Relaxed structures from a DFT study of these cases:
- the reaction O-H* + MoCl5 → O-MoCl4* + HCl at a full inhibitor layer of acetic acid (bound by AcOH + OH* → C2H3O2* + H2O; 5.4 per nm²), less one molecule per cell, on amorphous Al2O3 with 7.2 OH per nm²
- MoCl5 adsorbed on a full inhibitor layer of acetic acid (bound by AcOH + OH* → C2H3O2* + H2O; 5.4 per nm²), less one molecule per cell, on amorphous Al2O3 with 7.2 OH per nm²
- the reaction MoCl5 → MoCl4* + Cl* at a full inhibitor layer of acetic acid (bound by AcOH + OH* → C2H3O2* + H2O; 5.4 per nm²) on amorphous Al2O3 with 7.2 OH per nm²
- the reaction MoCl5 → MoCl4* + Cl* at a full inhibitor layer of acetic acid (bound by AcOH + OH* → C2H3O2* + H2O; 5.4 per nm²), less one molecule per cell, on amorphous Al2O3 with 7.2 OH per nm²
- the reaction [C2H3O2]* + MoCl5 → Cl* + [C2H3O2]MoCl4* at a full inhibitor layer of acetic acid (bound by AcOH + OH* → C2H3O2* + H2O; 5.4 per nm²) on amorphous Al2O3 with 7.2 OH per nm²
- MoCl5 adsorbed on a full inhibitor layer of acetic acid (bound by AcOH + OH* → C2H3O2* + H2O; 5.4 per nm²) on amorphous Al2O3 with 7.2 OH per nm²
- the reaction O-H* + MoCl5 → O-MoCl4* + HCl at a full inhibitor layer of acetic acid (bound by AcOH + OH* → C2H3O2* + H2O; 5.4 per nm²) on amorphous Al2O3 with 7.2 OH per nm²

They can include metastable forms and reference structures, such as a clean host or a free molecule. Learned potentials proposed many of the starting structures, and made any amorphous part.

A slab (Al36C10Cl5H24MoO66, net moment 1 μB), relaxed in r2SCAN+rVV10 with the first 52 atoms held:
142
Lattice="10.3634 0 0 -0.0736 10.699 0 0 0 30" pbc="T T F"
H 0.559 4.656 6
H 9.607 0.713 6.199
H 5.632 10.403 6.731
O 0.467 5.129 6.829
O 9.748 10.666 6.761
H 9.216 6.821 7.071
O 5.081 10.394 7.52
H 5.85 3.325 7.611
H 1.074 0.032 7.696
O 8.667 6.339 7.703
O 9.895 2.857 7.856
O 7.309 9.059 7.923
O 7.394 1.112 8.008
O 5.21 2.731 8.013
O 2.407 3.369 8.13
Al 9.449 4.684 8.081
Al 1.776 5.05 8.104
O 2.843 6.349 8.106
Al 8.641 10.293 8.097
O 1.708 0.529 8.281
Al 1.059 2.227 8.485
Al 5.694 1.061 8.626
O 7.882 4.029 8.639
O 9.609 8.793 8.656
Al 8.473 2.212 8.85
Al 5.698 9.097 8.78
Al 8.071 7.672 8.858
O 3.776 9.044 9.201
Al 3.864 3.176 9.336
O 0.419 4.942 9.326
O 9.387 0.712 9.424
Al 3.141 7.388 9.432
O 4.031 1.361 9.509
O 6.329 7.542 9.528
Al 2.936 10.63 9.5
O 5.972 10.427 9.972
Al 6.879 4.149 10.114
O 0.801 2.328 10.245
O 5.134 4.168 10.174
Al 10.305 8.272 10.16
O 1.593 7.613 10.329
O 9.011 7.104 10.36
O 7.605 2.534 10.503
O 2.728 4.054 10.619
Al 0.226 0.58 10.739
O 4.096 6.629 10.674
Al 0.954 4.024 10.781
O 1.936 10.629 10.955
O 7.274 5.504 11.122
Al 5.875 6.843 11.183
O 9.971 9.604 11.252
Al 4.009 4.947 11.604
Al 5.867 10.162 11.633
Al 8.895 5.909 11.68
O 10.033 4.516 11.907
Al 8.04 1.865 12.085
Al 1.996 7.293 12.106
O 6.391 8.506 12.127
O 9.714 1.267 12.229
O 4.405 10.614 12.543
O 6.837 0.661 12.555
O 2.444 5.639 12.557
O 5.273 5.94 12.621
O 0.327 7.465 12.734
Al 2.554 10.413 12.701
O 4.513 3.615 12.801
Al 10.06 9.107 12.921
O 2.884 8.557 13.031
O 7.706 3.204 13.183
O 2.336 1.422 13.398
O 8.595 5.923 13.426
O 0.863 10.223 13.548
Al 0.38 1.229 13.731
Al 3.56 2.562 13.821
Al 6.076 3.47 13.766
Al 9.461 4.298 13.787
Al 6.951 8.58 13.853
Al 5.53 0.391 13.998
O 8.729 8.555 13.96
O 0.133 2.894 14.24
Al 2.141 5.377 14.286
Al 5.13 6.123 14.331
O 5.173 2.031 14.512
Al 9.714 6.927 14.467
O 0.447 5.486 14.599
O 5.542 7.805 14.614
Al 3.697 8.311 14.652
O 6.786 10.137 14.742
O 3.454 6.448 14.832
O 2.731 3.764 14.863
O 6.108 4.802 14.966
O 4.142 10.125 14.958
O 9.499 0.88 15.218
O 0.588 7.991 15.427
H 2.068 3.394 15.483
O 8.68 4.005 15.501
Al 8.101 10.6 15.811
Al 9.689 2.598 15.877
O 8.521 6.64 15.911
H 4.106 10.29 15.907
Al 7.5 5.161 16.09
O 2.613 8.519 16.124
H 2.184 0.513 16.216
H 8.295 7.466 16.381
C 1.433 8.1 16.35
O 0.948 2.713 16.758
O 8.362 9.17 16.868
O 7.248 0.942 16.973
C 1.776 0.533 17.228
O 6.132 6.428 17.178
H 0.752 10.693 17.2
O 8.886 2.322 17.54
C 1.462 1.93 17.632
C 7.819 1.73 17.815
O 7.133 4.609 17.805
H 0.286 7.039 17.789
C 1.088 7.771 17.759
H 2.44 0.051 17.941
Cl 2.97 4.797 18.031
C 6.363 5.607 18.098
C 8.687 9.34 18.146
H 1.965 7.39 18.277
H 0.765 8.679 18.274
O 9.297 10.322 18.528
H 8.559 7.274 18.704
O 1.73 2.281 18.799
H 6.131 2.187 19.004
Cl 10.17 4.797 19.015
C 7.178 1.913 19.142
H 7.135 8.237 19.058
C 8.226 8.25 19.062
C 5.864 5.748 19.488
H 5.178 6.586 19.576
H 7.205 0.959 19.671
H 7.698 2.675 19.714
H 5.368 4.827 19.795
Mo 1.817 4.062 19.926
H 8.601 8.42 20.068
H 6.721 5.884 20.152
Cl 3.77 3.142 20.817
Cl 2.135 6.013 21.027
Cl 0.602 2.846 21.422

A slab (Al36C10Cl5H24MoO66, net moment 1 μB), relaxed in r2SCAN+rVV10 with the first 52 atoms held:
142
Lattice="10.3634 0 0 -0.0736 10.699 0 0 0 30" pbc="T T F"
H 0.559 4.656 6
H 9.607 0.713 6.199
H 5.632 10.403 6.731
O 0.467 5.129 6.829
O 9.748 10.666 6.761
H 9.216 6.821 7.071
O 5.081 10.394 7.52
H 5.85 3.325 7.611
H 1.074 0.032 7.696
O 8.667 6.339 7.703
O 9.895 2.857 7.856
O 7.309 9.059 7.923
O 7.394 1.112 8.008
O 5.21 2.731 8.013
O 2.407 3.369 8.13
Al 9.449 4.684 8.081
Al 1.776 5.05 8.104
O 2.843 6.349 8.106
Al 8.641 10.293 8.097
O 1.708 0.529 8.281
Al 1.059 2.227 8.485
Al 5.694 1.061 8.626
O 7.882 4.029 8.639
O 9.609 8.793 8.656
Al 8.473 2.212 8.85
Al 5.698 9.097 8.78
Al 8.071 7.672 8.858
O 3.776 9.044 9.201
Al 3.864 3.176 9.336
O 0.419 4.942 9.326
O 9.387 0.712 9.424
Al 3.141 7.388 9.432
O 4.031 1.361 9.509
O 6.329 7.542 9.528
Al 2.936 10.63 9.5
O 5.972 10.427 9.972
Al 6.879 4.149 10.114
O 0.801 2.328 10.245
O 5.134 4.168 10.174
Al 10.305 8.272 10.16
O 1.593 7.613 10.329
O 9.011 7.104 10.36
O 7.605 2.534 10.503
O 2.728 4.054 10.619
Al 0.226 0.58 10.739
O 4.096 6.629 10.674
Al 0.954 4.024 10.781
O 1.936 10.629 10.955
O 7.274 5.504 11.122
Al 5.875 6.843 11.183
O 9.971 9.604 11.252
Al 4.009 4.947 11.604
Al 5.867 10.162 11.631
Al 8.897 5.906 11.687
O 10.035 4.502 11.921
Al 8.041 1.86 12.086
Al 1.985 7.297 12.1
O 6.388 8.503 12.124
O 9.723 1.28 12.237
O 2.444 5.657 12.548
O 4.4 10.607 12.527
O 6.831 0.665 12.555
O 5.271 5.94 12.623
O 0.308 7.454 12.721
Al 2.549 10.4 12.703
O 4.535 3.599 12.776
Al 10.042 9.094 12.92
O 2.873 8.549 13.031
O 7.725 3.192 13.199
O 2.322 1.404 13.363
O 8.581 5.907 13.432
O 0.848 10.198 13.564
Al 0.37 1.193 13.746
Al 3.544 2.558 13.78
Al 6.078 3.455 13.757
Al 9.459 4.289 13.803
Al 6.933 8.574 13.85
Al 5.501 0.388 13.991
O 8.71 8.541 13.96
O 0.187 2.878 14.309
Al 2.134 5.397 14.278
Al 5.13 6.115 14.333
O 5.15 2.029 14.509
Al 9.694 6.916 14.473
O 0.43 5.477 14.578
O 5.524 7.802 14.61
H 1.606 3.314 14.706
O 2.549 3.712 14.701
Al 3.685 8.305 14.654
O 6.745 10.125 14.736
O 3.454 6.432 14.85
O 4.099 10.129 14.929
O 6.11 4.786 14.954
O 9.396 0.882 15.151
O 0.579 7.956 15.434
O 8.694 3.979 15.516
Al 8.048 10.589 15.809
Al 9.649 2.531 15.915
O 8.511 6.617 15.919
H 3.961 10.348 15.856
Al 7.494 5.135 16.092
O 2.592 8.545 16.113
H 8.274 7.437 16.395
C 1.409 8.137 16.357
O 0.937 2.128 16.672
O 8.32 9.163 16.86
O 7.209 0.928 16.992
O 6.108 6.422 17.143
H 2.431 0.091 17.229
H 3.488 1.517 17.379
O 8.823 2.338 17.555
C 2.646 0.978 17.828
C 7.768 1.726 17.833
C 1.47 1.893 17.782
O 7.02 4.556 17.769
C 1.064 7.923 17.786
Cl 2.579 4.727 17.928
H 0.182 7.299 17.882
C 6.257 5.565 18.047
C 8.696 9.389 18.117
H 1.905 7.453 18.293
H 0.884 8.893 18.256
O 9.371 10.357 18.416
H 2.901 0.713 18.85
H 8.472 7.372 18.801
O 1.055 2.414 18.862
H 6.077 2.124 19.046
Cl 9.893 5.046 19.149
H 7.103 8.419 19.116
C 8.194 8.383 19.105
C 7.137 1.895 19.166
C 5.66 5.674 19.4
H 4.996 6.531 19.464
H 5.113 4.761 19.638
H 7.216 0.947 19.701
H 7.636 2.681 19.725
Mo 1.496 4.059 19.933
H 6.469 5.762 20.129
H 8.592 8.589 20.094
Cl 3.445 2.969 20.653
Cl 2.127 5.932 21.036
Cl 0.263 3.074 21.596

A slab (Al36C10H24O66), relaxed in r2SCAN+rVV10 with the first 52 atoms held:
136
Lattice="10.3634 0 0 -0.0736 10.699 0 0 0 27.5" pbc="T T F"
H 0.559 4.656 6
H 9.607 0.713 6.199
H 5.632 10.403 6.731
O 0.467 5.129 6.829
O 9.748 10.666 6.761
H 9.216 6.821 7.071
O 5.081 10.394 7.52
H 5.85 3.325 7.611
H 1.074 0.032 7.696
O 8.667 6.339 7.703
O 9.895 2.857 7.856
O 7.309 9.059 7.923
O 7.394 1.112 8.008
O 5.21 2.731 8.013
O 2.407 3.369 8.13
Al 9.449 4.684 8.081
Al 1.776 5.05 8.104
O 2.843 6.349 8.106
Al 8.641 10.293 8.097
O 1.708 0.529 8.281
Al 1.059 2.227 8.485
Al 5.694 1.061 8.626
O 7.882 4.029 8.639
O 9.609 8.793 8.656
Al 8.473 2.212 8.85
Al 5.698 9.097 8.78
Al 8.071 7.672 8.858
O 3.776 9.044 9.201
Al 3.864 3.176 9.336
O 0.419 4.942 9.326
O 9.387 0.712 9.424
Al 3.141 7.388 9.432
O 4.031 1.361 9.509
O 6.329 7.542 9.528
Al 2.936 10.63 9.5
O 5.972 10.427 9.972
Al 6.879 4.149 10.114
O 0.801 2.328 10.245
O 5.134 4.168 10.174
Al 10.305 8.272 10.16
O 1.593 7.613 10.329
O 9.011 7.104 10.36
O 7.605 2.534 10.503
O 2.728 4.054 10.619
Al 0.226 0.58 10.739
O 4.096 6.629 10.674
Al 0.954 4.024 10.781
O 1.936 10.629 10.955
O 7.274 5.504 11.122
Al 5.875 6.843 11.183
O 9.971 9.604 11.252
Al 4.009 4.947 11.604
Al 5.865 10.167 11.632
Al 8.898 5.906 11.687
O 10.035 4.502 11.918
Al 8.044 1.857 12.084
Al 1.982 7.295 12.1
O 6.392 8.508 12.118
O 9.721 1.272 12.245
O 2.447 5.659 12.55
O 4.402 10.596 12.544
O 6.827 0.67 12.556
O 5.269 5.941 12.626
O 0.297 7.446 12.708
Al 2.547 10.393 12.706
O 4.542 3.589 12.758
Al 10.042 9.091 12.917
O 2.863 8.543 13.045
O 7.733 3.189 13.201
O 2.328 1.395 13.365
O 8.574 5.892 13.434
O 0.846 10.194 13.556
Al 6.079 3.451 13.737
Al 0.375 1.189 13.757
Al 3.546 2.556 13.766
Al 9.468 4.274 13.797
Al 6.929 8.592 13.844
Al 5.498 0.385 14.011
O 8.705 8.536 13.951
O 0.212 2.884 14.285
Al 2.137 5.395 14.279
Al 5.133 6.13 14.338
O 5.149 2.034 14.508
Al 9.685 6.911 14.457
O 0.431 5.484 14.572
O 5.514 7.825 14.593
H 1.591 3.312 14.654
O 2.55 3.709 14.678
Al 3.672 8.311 14.675
O 6.767 10.143 14.742
O 6.117 4.784 14.933
O 3.455 6.43 14.861
O 4.089 10.13 14.957
O 9.469 0.898 15.213
O 0.554 7.978 15.398
O 8.721 3.965 15.526
Al 8.086 10.605 15.813
O 8.485 6.617 15.916
H 3.861 10.393 15.854
Al 9.749 2.568 15.973
Al 7.515 5.113 16.043
O 2.559 8.515 16.137
C 1.393 8.039 16.33
H 8.237 7.455 16.357
O 0.967 2.398 16.788
O 8.329 9.149 16.841
O 7.24 0.938 16.984
O 5.886 6.462 17.04
H 3.855 2.51 17.083
C 1.843 3.116 17.432
O 8.829 2.365 17.597
O 1.734 4.31 17.673
O 6.897 4.639 17.7
H 0.142 6.989 17.697
C 1.066 7.559 17.702
C 7.775 1.741 17.833
C 3.078 2.337 17.835
H 2.873 1.269 17.892
C 5.971 5.538 17.868
H 1.878 6.925 18.056
C 8.627 9.271 18.132
H 0.982 8.42 18.369
H 4.057 5.078 18.611
H 8.408 7.17 18.57
O 9.212 10.237 18.578
H 3.452 2.699 18.791
H 6.02 2.018 18.986
C 5.023 5.408 19.011
C 8.132 8.139 18.988
H 7.041 8.176 19.002
C 7.091 1.897 19.145
H 4.861 6.385 19.465
H 7.249 0.974 19.707
H 7.5 2.739 19.692
H 5.374 4.693 19.75
H 8.522 8.235 19.997
